Relaxed surfaces of K2As3 (Fddd)

Miller indices refer to the conventional cell with roughly a = 15.3 Å, b = 8.7 Å, c = 19.1 Å. A slab's termination, or an adsorbate's site, needn't be the most stable one. Unless it was free, the lattice is the bulk crystal's, which may come from another functional.

A (101) slab (24 As and 16 K atoms), relaxed in r2SCAN:
40
Lattice="8.61 0 0 0 12.3913 0 0 0 25.3386" pbc="T T F"
As 1.058 5.422 7.723
As 3.247 11.617 7.723
K 3.166 2.609 8.205
K 1.139 8.804 8.205
K 7.649 2.538 8.287
K 5.266 8.734 8.287
As 3.122 6.086 8.712
As 7.601 6.124 8.682
As 1.183 12.282 8.712
As 5.314 12.319 8.682
As 5.319 1.386 10.593
As 7.596 7.582 10.593
As 1.171 1.29 10.666
As 3.134 7.485 10.666
K 1.052 4.83 11.211
K 5.384 4.877 11.192
K 3.253 11.026 11.211
K 7.53 11.073 11.192
As 3.243 2.101 11.569
As 1.062 8.297 11.569
As 7.548 3.755 13.77
As 5.367 9.951 13.77
K 1.08 0.979 14.147
K 5.357 1.026 14.127
K 3.225 7.175 14.147
K 7.558 7.222 14.127
As 1.014 4.471 14.746
As 5.476 4.567 14.673
As 3.291 10.666 14.746
As 7.439 10.763 14.673
As 5.488 5.966 16.626
As 7.427 12.162 16.626
As 1.009 5.929 16.657
As 3.296 12.124 16.657
K 7.471 3.248 17.134
K 3.344 3.318 17.051
K 5.444 9.444 17.134
K 0.961 9.514 17.051
As 5.363 0.435 17.616
As 7.552 6.631 17.616

A (111) slab (24 As and 16 K atoms), relaxed in r2SCAN:
40
Lattice="8.6941 0 0 2.1317 10.5109 0 0 0 29.5484" pbc="T T F"
K 2.051 8.791 8.079
As 4.307 6.227 8.174
As 2.27 5.724 9.313
As 6.374 5.931 9.295
K 4.424 3.182 9.65
K 8.581 3.374 9.686
As 6.6 0.416 9.826
As 4.545 0.039 10.985
As 8.691 0.129 10.976
K 8.689 7.757 11.248
K 4.376 7.852 11.271
As 2.266 5.051 11.622
As 6.41 5.156 11.562
As 4.369 4.671 12.735
K 6.622 1.99 13.046
K 2.26 1.894 13.062
As 2.145 9.698 13.189
As 6.695 9.748 13.232
As 8.772 9.312 14.337
K 2.257 6.529 14.783
K 6.605 6.508 14.765
As 8.784 3.724 15.212
As 2.167 3.288 16.316
As 6.716 3.338 16.359
K 0.108 0.536 16.503
K 4.47 0.632 16.487
As 4.492 8.365 16.814
As 6.596 7.985 17.927
As 2.452 7.88 17.986
K 4.486 5.185 18.277
K 8.866 5.28 18.301
As 6.732 2.396 18.573
As 2.185 2.486 18.563
As 8.824 2.109 19.723
K 8.975 9.662 19.862
K 4.437 9.855 19.898
As 6.592 7.313 20.235
As 2.488 7.105 20.254
As 4.555 6.81 21.375
K 6.811 4.245 21.469

A (113) slab (36 As and 24 K atoms), relaxed in r2SCAN:
60
Lattice="8.6941 0 0 -2.2991 14.9127 0 0 0 30.4311" pbc="T T F"
K 2.209 13.28 7.69
As 4.47 1.607 8.123
As 2.401 0.639 8.803
As 6.555 0.702 8.845
K 2.333 4.144 9.066
K 6.504 4.201 9.215
As 2.243 7.58 9.36
As 0.181 6.621 10.086
As 4.307 6.691 10.161
As 0.093 13.65 10.271
As 4.289 13.671 10.255
K 0.139 10.158 10.534
K 4.314 10.193 10.549
As 2.199 12.79 11.092
K 0.144 1.23 11.39
K 4.451 1.288 11.522
As 0.177 4.817 11.678
As 4.315 4.903 11.764
As 2.252 3.911 12.482
K 6.608 7.268 12.786
K 2.227 7.352 12.864
As 6.586 10.675 13.073
K 4.381 13.332 13.815
K 0.055 13.372 13.85
As 4.522 9.84 13.959
As -0.026 9.872 13.953
As 6.683 1.88 14.164
As 0.067 0.996 14.949
As 4.618 1.001 14.994
K 0.132 4.502 15.21
K 4.466 4.494 15.222
As -0.02 7.996 15.437
As 4.531 8.001 15.482
As 6.609 7.116 16.267
As 2.325 14.037 16.478
As 6.471 14.069 16.472
K 2.244 10.537 16.581
K 6.612 10.578 16.616
As 4.408 13.234 17.358
K 2.371 1.644 17.567
K 6.684 1.728 17.645
As 2.346 5.086 17.949
As 0.284 4.094 18.668
As 4.421 4.179 18.753
K 0.148 7.708 18.91
K 4.454 7.766 19.041
As 0.1 11.119 19.339
K -2.015 13.717 19.882
K 2.16 13.751 19.897
As 6.704 10.238 20.176
As 2.206 10.259 20.16
As 0.291 2.306 20.27
As 4.417 2.376 20.345
As 2.355 1.416 21.071
K 6.788 4.796 21.216
K 2.265 4.852 21.365
As 6.737 8.294 21.586
As 2.197 8.357 21.628
As 0.128 7.389 22.308
K 0.09 10.629 22.742

A (201) slab (36 As and 24 K atoms), relaxed in r2SCAN with the first 30 atoms held:
60
Lattice="8.61 0 0 4.305 21.0479 0 0 0 28.8363" pbc="T T F"
As 7.534 4.665 12.243
As 9.608 15.235 12.427
As 5.459 15.277 12.411
K 7.534 18.034 12.634
K 5.381 7.399 12.677
K 9.686 7.445 12.659
K 11.839 17.987 12.652
As 3.307 10.197 12.884
As 7.456 10.155 12.9
As 5.381 20.768 13.068
As 5.381 10.605 14.006
As 7.612 0.127 14.19
As 3.151 0.169 14.174
K 1.076 2.925 14.397
K 5.381 2.879 14.415
K 7.534 13.339 14.439
K 3.229 13.385 14.422
As 9.608 16.137 14.647
As 5.459 16.095 14.663
As 3.229 5.659 14.83
As 7.534 16.544 15.769
As 9.764 6.109 15.936
As 5.303 6.067 15.952
K 7.534 8.819 16.177
K 3.229 8.865 16.159
K 5.381 19.278 16.202
K 9.686 19.325 16.184
As 3.151 0.987 16.425
As 7.612 1.029 16.409
As 9.686 11.599 16.593
As 7.513 3.013 7.767
As 0.961 3.53 8.815
As 5.471 3.28 8.929
K 3.345 6.031 9.115
K 7.396 6.138 9.159
As 5.367 9.008 9.491
As 3.305 9.341 10.637
As 7.431 9.326 10.642
K 3.088 1.816 10.817
K 7.666 1.672 10.893
K 9.597 11.908 10.946
K 5.438 12.043 10.932
As 0.999 4.435 11.047
As 5.438 4.199 11.157
As 7.533 14.942 11.279
As 1.077 1.322 17.557
As 3.172 12.065 17.679
As 7.611 11.829 17.789
K 3.172 4.221 17.904
K 7.623 4.356 17.891
K 9.554 14.592 17.943
K 5.522 14.448 18.019
As 5.305 6.924 18.199
As 9.789 6.938 18.195
As 3.243 7.256 19.346
K 9.824 10.126 19.677
K 5.265 10.233 19.722
As 3.139 12.984 19.907
As 7.649 12.734 20.021
As 9.707 13.251 21.07
